Relaxed structures from a DFT study of MoCl2 adsorbed on Mo(110) precovered with 7.1 N per nm²

They can include metastable forms and reference structures, such as a clean host or a free molecule. Learned potentials proposed many of the starting structures, and made any amorphous part.

A slab (Cl2Mo65N8), relaxed in rev-vdW-DF2 with the first 32 atoms held:
75
Lattice="10.9074 0 0 -3.6358 10.2836 0 0 0 25" pbc="T T F"
Mo 0 0 6
Mo 2.727 0 6
Mo 5.454 0 6
Mo 8.181 0 6
Mo -0.909 2.571 6
Mo 1.818 2.571 6
Mo 4.545 2.571 6
Mo 7.272 2.571 6
Mo -1.818 5.142 6
Mo 0.909 5.142 6
Mo 3.636 5.142 6
Mo 6.363 5.142 6
Mo -2.727 7.713 6
Mo 0 7.713 6
Mo 2.727 7.713 6
Mo 5.454 7.713 6
Mo 0.909 1.285 8.226
Mo 3.636 1.285 8.226
Mo 6.363 1.285 8.226
Mo 9.089 1.285 8.226
Mo 0 3.856 8.226
Mo 2.727 3.856 8.226
Mo 5.454 3.856 8.226
Mo 8.181 3.856 8.226
Mo -0.909 6.427 8.226
Mo 1.818 6.427 8.226
Mo 4.545 6.427 8.226
Mo 7.272 6.427 8.226
Mo -1.818 8.998 8.226
Mo 0.909 8.998 8.226
Mo 3.636 8.998 8.226
Mo 6.363 8.998 8.226
Mo 0.005 0.003 10.411
Mo -1.804 5.137 10.393
Mo 3.619 5.13 10.417
Mo 6.398 5.147 10.446
Mo -0.008 7.742 10.441
Mo 2.727 7.701 10.444
Mo 5.448 7.682 10.448
Mo 1.805 10.252 10.401
Mo 2.714 0.017 10.528
Mo 8.231 0.002 10.453
Mo 7.276 2.542 10.45
Mo 1.832 2.6 10.476
Mo 4.533 2.555 10.468
Mo 0.878 5.139 10.462
Mo -2.725 7.726 10.544
Mo 9.983 2.574 10.579
Mo 6.389 1.081 12.552
Mo 5.393 3.889 12.579
Mo 1.864 6.441 12.63
Mo 3.618 8.939 12.622
Mo 1.002 1.6 12.718
Mo -0.201 4.097 12.748
Mo 7.436 6.195 12.71
Mo 4.575 6.34 12.669
Mo -0.796 6.739 12.68
Mo 6.254 8.72 12.703
Mo 0.905 9.067 12.715
Mo 9.181 1.051 12.844
Mo 3.725 1.373 12.776
Mo 7.991 3.532 12.769
Mo 2.705 3.945 12.767
Mo -1.989 9.28 12.775
N 9.056 5.135 13.339
N 10.872 0.034 13.421
N 1.193 3.222 13.798
N 6.019 7.085 13.751
N 2.525 7.856 13.758
N -0.608 8.332 13.786
N 7.716 1.898 13.963
N 4.144 3.001 13.979
Mo 6.028 2.768 14.734
Cl 5.061 0.449 14.871
Cl 6.811 4.351 16.155

A slab (Cl2Mo65N8), relaxed in rev-vdW-DF2 with the first 32 atoms held:
75
Lattice="10.9074 0 0 -3.6358 10.2836 0 0 0 25" pbc="T T F"
Mo 0 0 6
Mo 2.727 0 6
Mo 5.454 0 6
Mo 8.181 0 6
Mo -0.909 2.571 6
Mo 1.818 2.571 6
Mo 4.545 2.571 6
Mo 7.272 2.571 6
Mo -1.818 5.142 6
Mo 0.909 5.142 6
Mo 3.636 5.142 6
Mo 6.363 5.142 6
Mo -2.727 7.713 6
Mo 0 7.713 6
Mo 2.727 7.713 6
Mo 5.454 7.713 6
Mo 0.909 1.285 8.226
Mo 3.636 1.285 8.226
Mo 6.363 1.285 8.226
Mo 9.089 1.285 8.226
Mo 0 3.856 8.226
Mo 2.727 3.856 8.226
Mo 5.454 3.856 8.226
Mo 8.181 3.856 8.226
Mo -0.909 6.427 8.226
Mo 1.818 6.427 8.226
Mo 4.545 6.427 8.226
Mo 7.272 6.427 8.226
Mo -1.818 8.998 8.226
Mo 0.909 8.998 8.226
Mo 3.636 8.998 8.226
Mo 6.363 8.998 8.226
Mo 0.001 0.011 10.405
Mo 8.196 0.013 10.436
Mo 1.765 2.565 10.43
Mo 3.623 5.134 10.408
Mo -1.819 5.152 10.404
Mo 5.481 7.721 10.431
Mo 5.452 0.005 10.458
Mo 4.548 2.583 10.457
Mo 7.256 2.557 10.459
Mo 9.978 2.582 10.514
Mo 0.901 5.132 10.512
Mo 6.367 5.147 10.527
Mo -2.705 7.701 10.477
Mo 0.033 7.719 10.496
Mo 2.759 7.697 10.469
Mo -0.923 10.277 10.459
Mo 3.568 1.32 12.541
Mo 9.098 1.184 12.596
Mo 5.263 3.918 12.577
Mo 3.679 8.999 12.609
Mo -1.898 9.051 12.599
Mo 2.517 3.715 12.747
Mo -0.236 4.012 12.7
Mo 7.531 6.332 12.695
Mo 2.002 6.383 12.696
Mo 6.377 8.986 12.658
Mo 0.86 1.301 12.762
Mo 7.949 3.594 12.761
Mo 4.762 6.504 12.751
Mo -0.647 6.747 12.817
Mo 1.035 9.017 12.809
Mo 6.282 1.19 12.871
N -1.817 5.171 13.29
N 3.686 5.06 13.552
N 6.195 7.304 13.748
N 1.02 2.992 13.778
N 2.545 7.951 13.774
N 7.721 2.04 13.865
N 4.841 0.533 14.033
N -0.541 8.354 14.022
Mo -0.543 10.239 14.662
Cl -3.172 9.916 14.789
Cl 3.002 1.036 16.688

A slab (Cl2Mo65N8), relaxed in rev-vdW-DF2 with the first 32 atoms held:
75
Lattice="10.9074 0 0 -3.6358 10.2836 0 0 0 25" pbc="T T F"
Mo 0 0 6
Mo 2.727 0 6
Mo 5.454 0 6
Mo 8.181 0 6
Mo -0.909 2.571 6
Mo 1.818 2.571 6
Mo 4.545 2.571 6
Mo 7.272 2.571 6
Mo -1.818 5.142 6
Mo 0.909 5.142 6
Mo 3.636 5.142 6
Mo 6.363 5.142 6
Mo -2.727 7.713 6
Mo 0 7.713 6
Mo 2.727 7.713 6
Mo 5.454 7.713 6
Mo 0.909 1.285 8.226
Mo 3.636 1.285 8.226
Mo 6.363 1.285 8.226
Mo 9.089 1.285 8.226
Mo 0 3.856 8.226
Mo 2.727 3.856 8.226
Mo 5.454 3.856 8.226
Mo 8.181 3.856 8.226
Mo -0.909 6.427 8.226
Mo 1.818 6.427 8.226
Mo 4.545 6.427 8.226
Mo 7.272 6.427 8.226
Mo -1.818 8.998 8.226
Mo 0.909 8.998 8.226
Mo 3.636 8.998 8.226
Mo 6.363 8.998 8.226
Mo 2.671 0.003 10.444
Mo 5.469 0.037 10.381
Mo 1.824 2.6 10.436
Mo 9.086 5.138 10.398
Mo 3.642 5.157 10.435
Mo 7.264 10.277 10.4
Mo 7.275 2.534 10.461
Mo -0.907 2.574 10.544
Mo 4.537 2.581 10.457
Mo 6.383 5.135 10.471
Mo 0.891 5.152 10.471
Mo -0.026 7.706 10.466
Mo 2.72 7.718 10.46
Mo 5.438 7.673 10.464
Mo 4.576 10.277 10.48
Mo -2.717 7.696 10.578
Mo 0.881 9.169 12.517
Mo 3.675 1.33 12.638
Mo 5.397 3.823 12.648
Mo 6.383 1.192 12.742
Mo 1.028 1.549 12.691
Mo 8.056 3.549 12.69
Mo 2.685 3.946 12.667
Mo -0.182 4.064 12.682
Mo 7.447 6.191 12.739
Mo 1.898 6.376 12.695
Mo 6.263 8.698 12.698
Mo 3.543 8.949 12.656
Mo 9.263 1.02 12.754
Mo 4.545 6.34 12.773
Mo -1.92 9.235 12.796
Mo -0.746 6.802 12.859
N -1.797 5.15 13.306
N -3.619 10.257 13.416
N 1.253 3.176 13.741
N 7.864 1.947 13.784
N 4.795 2.372 13.778
N 6.064 7.09 13.788
N 3.142 7.469 13.969
N -0.441 8.428 13.986
Mo 1.547 8.418 14.735
Cl 0.83 6.094 15.065
Cl 2.14 10.079 16.157

A slab (Cl2Mo65N8), relaxed in rev-vdW-DF2 with the first 32 atoms held:
75
Lattice="10.9074 0 0 -3.6358 10.2836 0 0 0 25" pbc="T T F"
Mo 0 0 6
Mo 2.727 0 6
Mo 5.454 0 6
Mo 8.181 0 6
Mo -0.909 2.571 6
Mo 1.818 2.571 6
Mo 4.545 2.571 6
Mo 7.272 2.571 6
Mo -1.818 5.142 6
Mo 0.909 5.142 6
Mo 3.636 5.142 6
Mo 6.363 5.142 6
Mo -2.727 7.713 6
Mo 0 7.713 6
Mo 2.727 7.713 6
Mo 5.454 7.713 6
Mo 0.909 1.285 8.226
Mo 3.636 1.285 8.226
Mo 6.363 1.285 8.226
Mo 9.089 1.285 8.226
Mo 0 3.856 8.226
Mo 2.727 3.856 8.226
Mo 5.454 3.856 8.226
Mo 8.181 3.856 8.226
Mo -0.909 6.427 8.226
Mo 1.818 6.427 8.226
Mo 4.545 6.427 8.226
Mo 7.272 6.427 8.226
Mo -1.818 8.998 8.226
Mo 0.909 8.998 8.226
Mo 3.636 8.998 8.226
Mo 6.363 8.998 8.226
Mo 5.449 0.006 10.443
Mo 8.204 0.028 10.448
Mo 1.821 2.603 10.443
Mo -1.815 5.15 10.389
Mo 3.622 5.151 10.449
Mo 2.712 7.699 10.431
Mo 5.472 7.663 10.438
Mo 7.269 10.28 10.392
Mo 2.705 0.001 10.465
Mo 7.276 2.549 10.45
Mo -0.9 2.588 10.542
Mo 4.55 2.569 10.463
Mo 6.389 5.119 10.465
Mo 0.89 5.17 10.51
Mo 0.004 7.736 10.465
Mo 8.178 7.708 10.547
Mo 3.678 8.937 12.485
Mo 3.658 1.336 12.632
Mo 5.388 3.813 12.647
Mo 9.258 1.031 12.721
Mo 1.012 1.565 12.691
Mo 8.024 3.509 12.723
Mo 2.683 3.941 12.714
Mo -0.198 4.07 12.704
Mo 7.433 6.146 12.717
Mo 1.902 6.446 12.75
Mo 4.529 6.353 12.741
Mo -0.824 6.728 12.7
Mo 6.24 8.664 12.738
Mo -1.984 9.257 12.731
Mo 6.364 1.086 12.835
Mo 0.887 9.089 12.811
N 9.082 5.104 13.358
N 7.263 10.265 13.39
N 7.89 1.909 13.814
N 4.21 2.794 13.764
N 1.204 3.18 13.758
N 6.066 7.019 13.783
N -0.624 8.342 13.79
N 2.483 9.725 14.018
Mo 2.882 7.968 14.71
Cl 1.294 6.237 15.154
Cl 4.184 7.765 16.573

A slab (Cl2Mo65N8), relaxed in rev-vdW-DF2 with the first 32 atoms held:
75
Lattice="10.9074 0 0 -3.6358 10.2836 0 0 0 25" pbc="T T F"
Mo 0 0 6
Mo 2.727 0 6
Mo 5.454 0 6
Mo 8.181 0 6
Mo -0.909 2.571 6
Mo 1.818 2.571 6
Mo 4.545 2.571 6
Mo 7.272 2.571 6
Mo -1.818 5.142 6
Mo 0.909 5.142 6
Mo 3.636 5.142 6
Mo 6.363 5.142 6
Mo -2.727 7.713 6
Mo 0 7.713 6
Mo 2.727 7.713 6
Mo 5.454 7.713 6
Mo 0.909 1.285 8.226
Mo 3.636 1.285 8.226
Mo 6.363 1.285 8.226
Mo 9.089 1.285 8.226
Mo 0 3.856 8.226
Mo 2.727 3.856 8.226
Mo 5.454 3.856 8.226
Mo 8.181 3.856 8.226
Mo -0.909 6.427 8.226
Mo 1.818 6.427 8.226
Mo 4.545 6.427 8.226
Mo 7.272 6.427 8.226
Mo -1.818 8.998 8.226
Mo 0.909 8.998 8.226
Mo 3.636 8.998 8.226
Mo 6.363 8.998 8.226
Mo 5.447 -0.001 10.409
Mo -1.809 5.139 10.39
Mo 3.631 5.134 10.416
Mo 0.004 7.744 10.447
Mo 5.451 7.677 10.45
Mo -3.625 10.278 10.404
Mo 2.705 0.006 10.473
Mo 7.27 2.542 10.455
Mo -0.905 2.562 10.544
Mo 1.819 2.612 10.454
Mo 4.549 2.574 10.464
Mo 6.404 5.136 10.47
Mo 0.871 5.155 10.462
Mo 2.721 7.708 10.462
Mo 4.561 10.265 10.49
Mo 8.173 7.711 10.558
Mo 3.715 1.34 12.647
Mo 4.597 6.307 12.645
Mo 1.904 6.471 12.639
Mo 6.415 1.14 12.685
Mo 1.02 1.579 12.692
Mo 8.059 3.567 12.706
Mo 5.403 3.855 12.665
Mo 2.678 3.952 12.706
Mo -0.179 4.112 12.737
Mo -0.779 6.74 12.71
Mo 6.196 8.716 12.722
Mo 3.534 8.973 12.662
Mo 0.84 9.133 12.671
Mo 9.264 1.046 12.755
Mo 7.439 6.211 12.769
Mo -2.021 9.247 12.752
N -1.816 5.16 13.387
N 7.266 10.282 13.402
N 7.82 1.943 13.766
N 4.224 2.838 13.769
N 1.221 3.192 13.77
N -0.568 8.369 13.77
N 3.15 7.292 13.947
N 6.095 7.039 13.971
Mo 4.671 7.829 14.995
Cl 4.785 9.752 16.204
Cl 4.457 6.002 16.398

A slab (Cl2Mo65N8), relaxed in rev-vdW-DF2 with the first 32 atoms held:
75
Lattice="10.9074 0 0 -3.6358 10.2836 0 0 0 25" pbc="T T F"
Mo 0 0 6
Mo 2.727 0 6
Mo 5.454 0 6
Mo 8.181 0 6
Mo -0.909 2.571 6
Mo 1.818 2.571 6
Mo 4.545 2.571 6
Mo 7.272 2.571 6
Mo -1.818 5.142 6
Mo 0.909 5.142 6
Mo 3.636 5.142 6
Mo 6.363 5.142 6
Mo -2.727 7.713 6
Mo 0 7.713 6
Mo 2.727 7.713 6
Mo 5.454 7.713 6
Mo 0.909 1.285 8.226
Mo 3.636 1.285 8.226
Mo 6.363 1.285 8.226
Mo 9.089 1.285 8.226
Mo 0 3.856 8.226
Mo 2.727 3.856 8.226
Mo 5.454 3.856 8.226
Mo 8.181 3.856 8.226
Mo -0.909 6.427 8.226
Mo 1.818 6.427 8.226
Mo 4.545 6.427 8.226
Mo 7.272 6.427 8.226
Mo -1.818 8.998 8.226
Mo 0.909 8.998 8.226
Mo 3.636 8.998 8.226
Mo 6.363 8.998 8.226
Mo -0.876 2.537 10.44
Mo 4.543 2.598 10.448
Mo 7.266 2.559 10.426
Mo -1.804 5.149 10.447
Mo 0.931 5.125 10.397
Mo -0.91 10.27 10.401
Mo 4.561 10.282 10.45
Mo 1.815 2.571 10.521
Mo 3.622 5.14 10.461
Mo 6.344 5.156 10.456
Mo 2.718 7.749 10.459
Mo 5.452 7.719 10.459
Mo 8.171 7.686 10.462
Mo -3.622 10.266 10.464
Mo 1.785 10.282 10.476
Mo -0.006 7.708 10.55
Mo 8.203 3.811 12.461
Mo 1.047 1.098 12.585
Mo 6.401 1.327 12.604
Mo 4.547 6.477 12.622
Mo 3.708 1.588 12.722
Mo 2.563 4.105 12.705
Mo -0.762 6.187 12.665
Mo 1.936 6.765 12.718
Mo -1.947 8.705 12.736
Mo 6.332 8.93 12.676
Mo 3.583 9.154 12.739
Mo 9.098 1.138 12.755
Mo -0.183 3.483 12.811
Mo 5.434 3.926 12.845
Mo 0.703 9.287 12.766
Mo 7.271 6.235 12.935
N 0.898 5.121 13.251
N 2.67 0.025 13.431
N 3.905 3.201 13.795
N -2.071 7.087 13.811
N 5.697 7.457 13.781
N 2.094 8.361 13.802
N 9.284 2.829 13.996
N 6.989 4.533 14.009
Mo 7.387 2.59 14.605
Cl 8.311 0.162 14.994
Cl 6.072 2.477 16.48

A slab (Mo64N8), relaxed in rev-vdW-DF2 with the first 32 atoms held:
72
Lattice="10.9074 0 0 -3.6358 10.2836 0 0 0 25" pbc="T T F"
Mo 0 0 6
Mo 2.727 0 6
Mo 5.454 0 6
Mo 8.181 0 6
Mo -0.909 2.571 6
Mo 1.818 2.571 6
Mo 4.545 2.571 6
Mo 7.272 2.571 6
Mo -1.818 5.142 6
Mo 0.909 5.142 6
Mo 3.636 5.142 6
Mo 6.363 5.142 6
Mo -2.727 7.713 6
Mo 0 7.713 6
Mo 2.727 7.713 6
Mo 5.454 7.713 6
Mo 0.909 1.285 8.226
Mo 3.636 1.285 8.226
Mo 6.363 1.285 8.226
Mo 9.089 1.285 8.226
Mo 0 3.856 8.226
Mo 2.727 3.856 8.226
Mo 5.454 3.856 8.226
Mo 8.181 3.856 8.226
Mo -0.909 6.427 8.226
Mo 1.818 6.427 8.226
Mo 4.545 6.427 8.226
Mo 7.272 6.427 8.226
Mo -1.818 8.998 8.226
Mo 0.909 8.998 8.226
Mo 3.636 8.998 8.226
Mo 6.363 8.998 8.226
Mo 4.529 2.621 10.422
Mo 0.918 5.118 10.397
Mo 6.359 5.142 10.446
Mo -2.715 7.687 10.448
Mo -3.604 10.265 10.442
Mo -0.9 10.278 10.397
Mo 4.564 10.265 10.404
Mo 5.437 0.034 10.5
Mo 9.998 2.533 10.46
Mo 1.814 2.58 10.515
Mo 7.251 2.574 10.481
Mo 3.616 5.144 10.467
Mo 9.086 5.121 10.536
Mo 5.468 7.715 10.45
Mo 2.728 7.752 10.454
Mo 0.006 7.709 10.553
Mo 6.423 1.292 12.527
Mo 1.082 1.105 12.576
Mo 9.1 1.174 12.649
Mo 4.542 6.513 12.625
Mo 6.327 9.007 12.65
Mo 3.723 1.59 12.694
Mo 8.129 3.725 12.728
Mo -0.725 6.188 12.701
Mo 1.913 6.746 12.719
Mo -1.941 8.733 12.727
Mo 3.588 9.104 12.722
Mo -0.098 3.531 12.761
Mo 5.403 3.984 12.822
Mo 2.555 4.138 12.754
Mo 7.279 6.344 12.769
Mo 0.694 9.284 12.776
N 0.925 5.147 13.406
N 2.694 0.037 13.456
N 5.159 7.945 13.75
N 9.476 2.672 13.839
N 3.929 3.172 13.796
N 6.875 4.722 13.849
N -2.091 7.106 13.764
N 2.121 8.37 13.786
